Relaxed structures from a DFT study of an adlayer of SiH on Si-terminated PtSi(011) (axes b < a < c)

They can include metastable forms and reference structures, such as a clean host or a free molecule. Learned potentials proposed many of the starting structures, and made any amorphous part.

A slab (H18Pt48Si66), relaxed in rev-vdW-DF2 with the first 48 atoms held:
132
Lattice="13.2958 0 0 -5.9615 11.8844 0 0 0 25" pbc="T T F"
Si 6.135 1.099 6
Si 12.101 1.52 6
Si 1.321 4.07 6
Si 7.286 4.491 6
Si -3.494 7.041 6
Si 2.472 7.462 6
Si 4.988 10.012 6
Si -2.342 10.433 6
Pt 3.877 0.831 6.859
Pt 8.06 2.352 6.859
Pt -0.938 3.802 6.859
Pt 3.245 5.323 6.859
Pt 7.544 6.773 6.859
Pt -1.569 8.294 6.859
Pt 2.729 9.744 6.859
Pt 6.912 11.265 6.859
Pt 10.164 0.376 7.21
Pt 1.167 1.826 7.21
Pt 5.35 3.347 7.21
Pt 9.648 4.797 7.21
Pt 0.535 6.318 7.21
Pt 4.834 7.768 7.21
Pt -4.279 9.289 7.21
Pt 0.019 10.739 7.21
Si 7.906 0.108 8.069
Si 10.422 2.658 8.069
Si 3.091 3.079 8.069
Si 5.607 5.629 8.069
Si -1.723 6.051 8.069
Si 0.793 8.601 8.069
Si 6.758 9.022 8.069
Si -4.021 11.572 8.069
Si 4.608 0.151 9.099
Si 7.124 2.701 9.099
Si -0.206 3.122 9.099
Si 2.31 5.672 9.099
Si 8.275 6.093 9.099
Si -2.505 8.643 9.099
Si 3.461 9.065 9.099
Si 5.977 11.615 9.099
Pt 0.567 0.984 9.958
Pt 4.866 2.433 9.958
Pt 9.049 3.955 9.958
Pt 0.051 5.405 9.958
Pt 4.234 6.926 9.958
Pt 8.533 8.376 9.958
Pt -0.58 9.897 9.958
Pt 3.719 11.347 9.958
Pt 11.191 1.947 10.201
Pt 1.563 7.89 10.201
Pt 6.938 0.43 10.326
Pt 6.304 4.911 10.343
Pt -2.691 6.372 10.326
Pt -3.325 10.853 10.343
Pt 2.124 3.448 10.361
Pt 5.792 9.39 10.361
Si 2.857 1.299 11.023
Si 8.933 1.656 11.019
Si 6.524 7.241 11.023
Si -0.696 7.598 11.019
Si -1.905 4.233 11.072
Si 1.763 10.175 11.072
Si 4.077 4.644 11.278
Si 7.744 10.586 11.277
Si 5.539 1.729 12.246
Si 8.109 4.215 12.199
Si 9.206 7.671 12.246
Si -1.52 10.157 12.2
Si -0.33 1.255 12.299
Si 0.774 4.589 12.26
Si 3.337 7.198 12.299
Si 4.441 10.531 12.26
Pt 10.537 0.961 12.834
Pt 0.908 6.903 12.834
Pt 3.628 0.476 13.07
Pt 7.838 1.923 13.09
Pt 7.295 6.418 13.07
Pt -1.791 7.865 13.09
Pt -1.228 3.385 13.241
Pt 2.44 9.328 13.241
Pt 1.615 2.581 13.332
Pt 5.869 3.986 13.314
Pt 9.972 5.447 13.268
Pt 5.282 8.523 13.332
Pt -3.759 9.928 13.314
Pt 0.343 11.389 13.268
Pt 3.117 5.105 13.615
Pt 6.785 11.047 13.615
Si 9.853 3.053 14.106
Si -0.992 5.704 14.056
Si 0.225 8.996 14.106
Si 2.676 11.646 14.056
Si 3.91 2.777 14.204
Si 7.577 8.719 14.204
Si 1.489 0.21 14.323
Si 5.156 6.152 14.323
Si 7.125 3.911 15.463
Si 8.956 5.531 15.474
Si -2.504 9.853 15.462
Si -0.673 11.474 15.474
Si -1.096 2.595 15.612
Si 2.571 8.537 15.612
Si 11.869 0.256 15.674
Si 1.168 2.847 15.743
Si 2.241 6.198 15.674
Si 4.835 8.789 15.743
Si 9.532 0.193 16.152
Si 4.268 1.565 16.188
Si 8.846 2.454 16.166
Si -0.097 6.136 16.152
Si 7.935 7.507 16.189
Si -0.783 8.396 16.166
Si 2.063 0.86 16.507
H 1.761 4.006 16.477
H 10.004 5.174 16.5
Si 5.731 6.803 16.507
H 5.428 9.948 16.477
H 0.376 11.116 16.499
H 6.15 4.167 16.586
H -3.478 10.11 16.586
H 11.523 3.368 16.703
H 1.894 9.31 16.703
H 2.942 5.752 16.939
H 6.61 11.694 16.939
H 4.801 2.289 17.393
H 9.342 3.118 17.424
H -0.53 5.385 17.377
H 8.468 8.232 17.393
H -0.286 9.061 17.424
H 3.137 11.327 17.377
H 1.647 0.243 17.803
H 5.314 6.185 17.803

A slab (H19Pt48Si67), relaxed in rev-vdW-DF2 with the first 48 atoms held:
134
Lattice="13.2958 0 0 -5.9615 11.8844 0 0 0 25" pbc="T T F"
Si 6.135 1.099 6
Si 12.101 1.52 6
Si 1.321 4.07 6
Si 7.286 4.491 6
Si -3.494 7.041 6
Si 2.472 7.462 6
Si 4.988 10.012 6
Si -2.342 10.433 6
Pt 3.877 0.831 6.859
Pt 8.06 2.352 6.859
Pt -0.938 3.802 6.859
Pt 3.245 5.323 6.859
Pt 7.544 6.773 6.859
Pt -1.569 8.294 6.859
Pt 2.729 9.744 6.859
Pt 6.912 11.265 6.859
Pt 10.164 0.376 7.21
Pt 1.167 1.826 7.21
Pt 5.35 3.347 7.21
Pt 9.648 4.797 7.21
Pt 0.535 6.318 7.21
Pt 4.834 7.768 7.21
Pt -4.279 9.289 7.21
Pt 0.019 10.739 7.21
Si 7.906 0.108 8.069
Si 10.422 2.658 8.069
Si 3.091 3.079 8.069
Si 5.607 5.629 8.069
Si -1.723 6.051 8.069
Si 0.793 8.601 8.069
Si 6.758 9.022 8.069
Si -4.021 11.572 8.069
Si 4.608 0.151 9.099
Si 7.124 2.701 9.099
Si -0.206 3.122 9.099
Si 2.31 5.672 9.099
Si 8.275 6.093 9.099
Si -2.505 8.643 9.099
Si 3.461 9.065 9.099
Si 5.977 11.615 9.099
Pt 0.567 0.984 9.958
Pt 4.866 2.433 9.958
Pt 9.049 3.955 9.958
Pt 0.051 5.405 9.958
Pt 4.234 6.926 9.958
Pt 8.533 8.376 9.958
Pt -0.58 9.897 9.958
Pt 3.719 11.347 9.958
Pt 11.186 1.977 10.232
Pt 1.53 7.916 10.243
Pt -3.292 10.866 10.236
Pt 6.959 0.458 10.323
Pt 6.323 4.914 10.277
Pt 5.776 9.361 10.317
Pt 2.13 3.411 10.353
Pt -2.663 6.379 10.363
Si 6.551 7.224 11.019
Si 2.916 1.272 11.094
Si 8.929 1.678 11.104
Si 1.748 10.193 11.13
Si -1.877 4.241 11.153
Si 4.077 4.646 11.198
Si -0.761 7.645 11.215
Si 7.737 10.607 11.15
Si 5.582 1.628 12.235
Si 3.233 7.239 12.216
Si 9.279 7.561 12.181
Si 4.439 10.583 12.223
Si -0.319 1.296 12.276
Si 8.174 4.122 12.26
Si 0.824 4.593 12.268
Si -1.542 10.063 12.255
Pt 10.575 1.011 12.876
Pt 0.853 6.952 12.88
Pt -3.902 9.885 12.91
Pt 5.855 3.964 13.051
Pt 7.365 6.355 13.052
Pt 0.402 11.232 13.087
Pt 3.71 0.402 13.226
Pt 5.283 8.522 13.219
Pt 7.83 1.826 13.335
Pt 10.067 5.384 13.286
Pt 2.494 9.355 13.342
Pt 1.671 2.535 13.369
Pt -1.138 3.385 13.37
Pt 3.123 5.091 13.51
Pt 6.763 11.012 13.452
Pt -1.906 7.907 13.623
Si 5.116 6.228 14.033
Si 7.575 8.726 14.048
Si 1.471 0.115 14.236
Si 3.954 2.749 14.168
Si 9.871 3.095 14.217
Si -0.793 5.685 14.194
Si 2.859 11.64 14.167
Si 0.291 9.045 14.296
Si -3.302 6.616 15.335
Si 6.443 4.541 15.414
Si -1.858 11.458 15.477
Si 12.172 0.111 15.623
Si -0.726 2.463 15.627
H 7.931 4.474 15.62
Si 2.815 8.441 15.604
Si 7.184 1.563 15.727
Si 2.474 6.1 15.667
Si 5.095 8.545 15.66
Si -2.259 9.164 15.741
Si 1.566 2.61 15.873
Si 8.02 7.669 16.088
Si 9.922 0.147 16.217
Si 5.192 2.721 16.156
Si 0.193 6.102 16.294
H -0.642 11.749 16.293
H 7.16 0.214 16.394
Si 9.255 2.414 16.387
Si 2.193 0.457 16.469
H -2.558 5.999 16.491
Si 6.003 6.546 16.538
H 5.82 9.588 16.462
H 2.195 3.756 16.605
Si -0.236 8.422 16.562
H -3.448 9.174 16.651
H -1.469 3.131 16.758
H 3.314 5.649 16.849
H 2.309 9.203 16.79
H 6.951 11.41 16.799
H 8.141 8.511 17.329
H 3.515 11.262 17.429
H -0.2 5.277 17.487
H 4.661 2.644 17.559
H 9.532 3.16 17.66
H -4.298 11.77 17.75
H 0.351 9.048 17.795
H 5.608 6.359 17.974

A slab (H19Pt48Si67), relaxed in rev-vdW-DF2 with the first 48 atoms held:
134
Lattice="13.2958 0 0 -5.9615 11.8844 0 0 0 25" pbc="T T F"
Si 6.135 1.099 6
Si 12.101 1.52 6
Si 1.321 4.07 6
Si 7.286 4.491 6
Si -3.494 7.041 6
Si 2.472 7.462 6
Si 4.988 10.012 6
Si -2.342 10.433 6
Pt 3.877 0.831 6.859
Pt 8.06 2.352 6.859
Pt -0.938 3.802 6.859
Pt 3.245 5.323 6.859
Pt 7.544 6.773 6.859
Pt -1.569 8.294 6.859
Pt 2.729 9.744 6.859
Pt 6.912 11.265 6.859
Pt 10.164 0.376 7.21
Pt 1.167 1.826 7.21
Pt 5.35 3.347 7.21
Pt 9.648 4.797 7.21
Pt 0.535 6.318 7.21
Pt 4.834 7.768 7.21
Pt -4.279 9.289 7.21
Pt 0.019 10.739 7.21
Si 7.906 0.108 8.069
Si 10.422 2.658 8.069
Si 3.091 3.079 8.069
Si 5.607 5.629 8.069
Si -1.723 6.051 8.069
Si 0.793 8.601 8.069
Si 6.758 9.022 8.069
Si -4.021 11.572 8.069
Si 4.608 0.151 9.099
Si 7.124 2.701 9.099
Si -0.206 3.122 9.099
Si 2.31 5.672 9.099
Si 8.275 6.093 9.099
Si -2.505 8.643 9.099
Si 3.461 9.065 9.099
Si 5.977 11.615 9.099
Pt 0.567 0.984 9.958
Pt 4.866 2.433 9.958
Pt 9.049 3.955 9.958
Pt 0.051 5.405 9.958
Pt 4.234 6.926 9.958
Pt 8.533 8.376 9.958
Pt -0.58 9.897 9.958
Pt 3.719 11.347 9.958
Pt 11.185 1.955 10.226
Pt 1.534 7.898 10.241
Pt -3.29 10.866 10.218
Pt 6.307 4.908 10.272
Pt -2.656 6.417 10.308
Pt 5.784 9.376 10.344
Pt 6.955 0.414 10.355
Pt 2.112 3.434 10.356
Si 2.871 1.288 11.018
Si 6.554 7.226 11.017
Si 8.918 1.67 11.065
Si -1.919 4.255 11.101
Si 1.78 10.159 11.128
Si 4.09 4.619 11.232
Si -0.756 7.643 11.241
Si 7.738 10.607 11.187
Si 5.562 1.59 12.198
Si 9.373 7.493 12.21
Si -0.38 1.292 12.302
Si 8.203 4.189 12.254
Si 0.774 4.575 12.265
Si 3.305 7.141 12.266
Si -1.505 10.071 12.254
Si 4.459 10.52 12.255
Pt 10.502 0.974 12.858
Pt 0.865 6.881 12.872
Pt -3.897 9.885 12.879
Pt 3.631 0.383 13.034
Pt 7.396 6.349 13.03
Pt 5.807 3.869 13.101
Pt 7.832 1.923 13.248
Pt 1.583 2.541 13.321
Pt -1.271 3.452 13.309
Pt 5.344 8.455 13.264
Pt 2.536 9.257 13.306
Pt 0.422 11.298 13.258
Pt 3.188 5.019 13.579
Pt 6.741 11.06 13.567
Pt -1.897 8.004 13.709
Pt 9.916 5.369 13.903
Si 7.621 8.744 14.014
Si 2.729 11.608 14.108
Si 1.526 0.065 14.248
Si 3.878 2.657 14.157
Si -0.864 5.705 14.237
Si 5.245 6.048 14.175
Si 9.879 2.959 14.326
Si 0.387 8.92 14.31
Si 7.027 3.169 15.326
Si -0.526 11.427 15.468
Si -1.054 2.532 15.648
Si 8.201 5.194 15.636
Si -3.041 6.998 15.648
Si 2.955 8.372 15.595
Si 11.923 0.18 15.67
Si 2.536 6.041 15.702
Si 5.247 8.582 15.706
Si -1.94 9.497 15.72
Si 1.222 2.673 15.755
Si 8.142 7.924 16.141
Si 9.619 0.031 16.223
Si 4.213 1.414 16.155
H 5.902 3.296 16.309
Si 0.239 6.061 16.291
Si 6.171 6.47 16.346
Si 2.047 0.628 16.445
Si 8.957 2.271 16.397
H -3.256 9.819 16.396
H 1.882 3.808 16.475
H 5.863 9.68 16.517
H 0.569 11.194 16.493
Si -0.115 8.378 16.634
H 11.624 3.295 16.787
H 2.399 9.128 16.761
H 3.31 5.575 16.919
H -2.371 6.437 16.862
H 6.717 11.607 16.897
H 8.838 5.137 17.011
H 4.608 2.071 17.449
H 8.11 8.732 17.408
H 3.257 11.097 17.413
H -0.15 5.253 17.496
H 9.405 2.93 17.675
H 5.871 6.017 17.744
H -4.285 11.844 17.729
H 0.558 8.914 17.867

A slab (H19Pt48Si67), relaxed in rev-vdW-DF2 with the first 48 atoms held:
134
Lattice="13.2958 0 0 -5.9615 11.8844 0 0 0 25" pbc="T T F"
Si 6.135 1.099 6
Si 12.101 1.52 6
Si 1.321 4.07 6
Si 7.286 4.491 6
Si -3.494 7.041 6
Si 2.472 7.462 6
Si 4.988 10.012 6
Si -2.342 10.433 6
Pt 3.877 0.831 6.859
Pt 8.06 2.352 6.859
Pt -0.938 3.802 6.859
Pt 3.245 5.323 6.859
Pt 7.544 6.773 6.859
Pt -1.569 8.294 6.859
Pt 2.729 9.744 6.859
Pt 6.912 11.265 6.859
Pt 10.164 0.376 7.21
Pt 1.167 1.826 7.21
Pt 5.35 3.347 7.21
Pt 9.648 4.797 7.21
Pt 0.535 6.318 7.21
Pt 4.834 7.768 7.21
Pt -4.279 9.289 7.21
Pt 0.019 10.739 7.21
Si 7.906 0.108 8.069
Si 10.422 2.658 8.069
Si 3.091 3.079 8.069
Si 5.607 5.629 8.069
Si -1.723 6.051 8.069
Si 0.793 8.601 8.069
Si 6.758 9.022 8.069
Si -4.021 11.572 8.069
Si 4.608 0.151 9.099
Si 7.124 2.701 9.099
Si -0.206 3.122 9.099
Si 2.31 5.672 9.099
Si 8.275 6.093 9.099
Si -2.505 8.643 9.099
Si 3.461 9.065 9.099
Si 5.977 11.615 9.099
Pt 0.567 0.984 9.958
Pt 4.866 2.433 9.958
Pt 9.049 3.955 9.958
Pt 0.051 5.405 9.958
Pt 4.234 6.926 9.958
Pt 8.533 8.376 9.958
Pt -0.58 9.897 9.958
Pt 3.719 11.347 9.958
Pt 11.196 1.963 10.229
Pt 1.527 7.891 10.233
Pt -3.294 10.867 10.207
Pt 6.965 0.463 10.299
Pt 2.116 3.42 10.343
Pt 6.32 4.917 10.281
Pt 5.769 9.357 10.309
Pt -2.661 6.381 10.367
Si 2.89 1.272 11.038
Si 6.559 7.226 11.024
Si 8.945 1.66 11.05
Si 1.721 10.182 11.092
Si 7.749 10.589 11.146
Si -1.88 4.237 11.154
Si 4.072 4.645 11.188
Si -0.764 7.655 11.22
Si 5.592 1.615 12.21
Si 8.176 4.132 12.244
Si 3.221 7.244 12.224
Si 9.31 7.566 12.186
Si 4.387 10.547 12.232
Si -0.34 1.266 12.284
Si 0.804 4.583 12.272
Si -1.416 10.146 12.372
Pt 10.545 0.967 12.887
Pt 0.836 6.926 12.881
Pt -3.851 9.882 12.895
Pt 7.394 6.351 13.046
Pt 3.701 0.42 13.085
Pt 7.815 1.793 13.143
Pt 5.866 3.977 13.068
Pt 5.287 8.5 13.162
Pt 1.652 2.519 13.336
Pt 10.077 5.387 13.309
Pt 2.366 9.362 13.299
Pt -1.165 3.346 13.376
Pt 6.753 10.984 13.448
Pt 3.116 5.082 13.502
Pt -1.86 7.917 13.63
Si 5.129 6.205 14.017
Si 7.597 8.726 14.023
Si 3.942 2.749 14.106
Si 9.822 3.06 14.132
Pt 0.304 11.398 14.099
Si 1.497 0.055 14.177
Si -0.81 5.653 14.191
Si 2.793 11.569 14.19
Si 0.279 8.985 14.475
Si 6.42 4.407 15.433
Si -3.302 6.62 15.365
Si 12.192 0.069 15.628
Si -0.733 2.41 15.632
Si 2.768 8.409 15.591
Si 5.058 8.507 15.585
H 7.908 4.344 15.655
Si 2.45 6.057 15.664
Si -1.536 11.269 15.707
Si 1.573 2.564 15.832
Si 6.906 1.155 15.86
Si -2.274 9.032 15.857
Si 7.986 7.644 16.064
Si 9.925 0.086 16.183
Si 9.022 2.266 16.189
Si 5.084 2.63 16.155
Si 2.366 0.417 16.319
Si 0.179 5.948 16.305
H 5.784 9.526 16.421
H -2.604 5.939 16.511
Si 5.981 6.476 16.459
H 2.194 3.718 16.557
Si -0.264 8.219 16.686
H -1.501 3.048 16.764
H 3.313 5.616 16.831
H -3.429 9.179 16.805
H 2.325 9.196 16.788
H 6.964 11.381 16.816
H 7.043 0.334 17.117
H -0.867 11.304 17.07
H 8.094 8.474 17.314
H -0.197 5.041 17.438
H 3.521 11.244 17.422
H 4.488 2.673 17.533
H 9.137 3.052 17.467
H -4.076 11.703 17.613
H 5.53 6.342 17.885
H 0.371 8.798 17.916

A slab (H20Pt48Si68), relaxed in rev-vdW-DF2 with the first 48 atoms held:
136
Lattice="13.2958 0 0 -5.9615 11.8844 0 0 0 25" pbc="T T F"
Si 6.135 1.099 6
Si 12.101 1.52 6
Si 1.321 4.07 6
Si 7.286 4.491 6
Si -3.494 7.041 6
Si 2.472 7.462 6
Si 4.988 10.012 6
Si -2.342 10.433 6
Pt 3.877 0.831 6.859
Pt 8.06 2.352 6.859
Pt -0.938 3.802 6.859
Pt 3.245 5.323 6.859
Pt 7.544 6.773 6.859
Pt -1.569 8.294 6.859
Pt 2.729 9.744 6.859
Pt 6.912 11.265 6.859
Pt 10.164 0.376 7.21
Pt 1.167 1.826 7.21
Pt 5.35 3.347 7.21
Pt 9.648 4.797 7.21
Pt 0.535 6.318 7.21
Pt 4.834 7.768 7.21
Pt -4.279 9.289 7.21
Pt 0.019 10.739 7.21
Si 7.906 0.108 8.069
Si 10.422 2.658 8.069
Si 3.091 3.079 8.069
Si 5.607 5.629 8.069
Si -1.723 6.051 8.069
Si 0.793 8.601 8.069
Si 6.758 9.022 8.069
Si -4.021 11.572 8.069
Si 4.608 0.151 9.099
Si 7.124 2.701 9.099
Si -0.206 3.122 9.099
Si 2.31 5.672 9.099
Si 8.275 6.093 9.099
Si -2.505 8.643 9.099
Si 3.461 9.065 9.099
Si 5.977 11.615 9.099
Pt 0.567 0.984 9.958
Pt 4.866 2.433 9.958
Pt 9.049 3.955 9.958
Pt 0.051 5.405 9.958
Pt 4.234 6.926 9.958
Pt 8.533 8.376 9.958
Pt -0.58 9.897 9.958
Pt 3.719 11.347 9.958
Pt 6.952 0.467 10.277
Pt 2.15 3.422 10.27
Pt 6.371 4.952 10.305
Pt -2.676 6.409 10.277
Pt 5.817 9.364 10.27
Pt -3.258 10.894 10.305
Pt 11.113 1.955 10.351
Pt 1.484 7.897 10.351
Si -1.93 4.271 11.149
Si 4.12 4.637 11.088
Si 1.737 10.214 11.149
Si 7.788 10.579 11.088
Si 2.913 1.301 11.219
Si 8.855 1.717 11.208
Si 6.58 7.243 11.219
Si -0.774 7.659 11.208
Si -0.479 1.233 12.194
Si 8.052 4.278 12.201
Si 0.702 4.623 12.216
Si 3.189 7.175 12.194
Si -1.577 10.22 12.201
Si 4.37 10.566 12.216
Si 5.469 1.771 12.326
Si 9.136 7.713 12.326
Pt 1.482 2.416 12.954
Pt 10.017 5.572 12.979
Pt 5.149 8.358 12.954
Pt 0.388 11.514 12.978
Pt 10.578 0.955 13.137
Pt 5.821 4.015 13.056
Pt 0.949 6.898 13.137
Pt -3.808 9.957 13.055
Pt 3.021 4.848 13.174
Pt 6.689 10.79 13.173
Pt -1.196 3.442 13.375
Pt 2.471 9.384 13.375
Pt 3.602 0.575 13.503
Pt 7.967 2.092 13.506
Pt 7.269 6.518 13.503
Pt -1.662 8.034 13.506
Si 1.224 0.203 13.983
Si 4.891 6.145 13.983
Si -1.047 5.745 14.13
Si 2.62 11.688 14.13
Si 9.739 3.434 14.491
Si 0.111 9.376 14.491
Si 8.625 5.425 15.105
Si -1.004 11.367 15.105
Si 3.14 3.4 15.156
Si 6.807 9.341 15.155
Si 5.524 3.39 15.38
Si -4.105 9.332 15.379
Si 10.618 0.355 15.479
Si 0.989 6.298 15.48
Si -0.382 2.85 15.591
Si 3.285 8.793 15.591
Si 2.964 1.217 15.828
Si 6.631 7.158 15.829
Si 7.383 2.067 15.926
Si -2.246 8.009 15.926
H 0.649 3.859 16.042
H 4.315 9.802 16.042
H 5.679 0.334 16.109
H 9.346 6.275 16.11
H 10.279 1.63 16.232
H 0.65 7.572 16.232
H 5.923 4.573 16.256
H -3.706 10.514 16.256
Si 0.598 0.872 16.383
Si 4.265 6.815 16.384
Si 10.93 3.651 16.553
Si 2.632 5.111 16.649
Si -1.507 5.874 16.592
Si 1.301 9.593 16.553
Si 6.299 11.052 16.648
Si 2.16 11.817 16.592
H 8.186 3.009 16.792
H -1.442 8.95 16.792
H 3.706 0.881 17.102
H 7.374 6.824 17.103
H -0.487 5.915 17.709
H 3.179 11.858 17.709
H 0.929 1.154 17.844
H 4.595 7.098 17.846
H 10.354 3.373 17.917
H 0.725 9.316 17.917
H 2.255 4.902 18.096
H 5.922 10.843 18.095
